Relaxed crystal structures

SrFe2OSe2 (Pmmn), relaxed in r2SCAN:
{"group": "Pmmn", "origin": 2, "cell": {"a": 3.913, "b": 9.455, "c": 6.666}, "sites": [["Sr", "2a", 0.25, 0.25, 0.0414], ["Fe", "4e", 0.25, 0.5659, 0.6073], ["O", "2b", 0.25, 0.75, 0.7198], ["Se", "4e", 0.25, 0.557, 0.2378]]}

TlFeO3 (Pnma), relaxed in r2SCAN:
{"group": "Pbnm", "cell": {"a": 5.323, "b": 5.466, "c": 7.822}, "sites": [["Tl", "4c", 0.9836, 0.05, 0.25], ["Fe", "4b", 0, 0.5, 0], ["O", "4c", 0.1117, 0.4484, 0.25], ["O", "8d", 0.6966, 0.3006, 0.0602]]}

AgFeO3 (R-3c), relaxed in r2SCAN:
{"group": "R-3c", "cell": {"a": 5.254, "c": 12.933}, "sites": [["Ag", "6a", 0, 0, 0.25], ["Fe", "6b", 0, 0, 0], ["O", "18e", 0.4292, 0, 0.25]]}

Fe2O3 (R-3c), relaxed in r2SCAN:
{"group": "R-3c", "cell": {"a": 5.097, "c": 13.778}, "sites": [["Fe", "12c", 0, 0, 0.3551], ["O", "18e", 0.3053, 0, 0.25]]}

CdFeO3 (R-3), relaxed in r2SCAN:
{"group": "R-3", "cell": {"a": 5.183, "c": 14.785}, "sites": [["Cd", "6c", 0, 0, 0.366], ["Fe", "6c", 0, 0, 0.1566], ["O", "18f", 0.3214, 0.049, 0.2394]]}
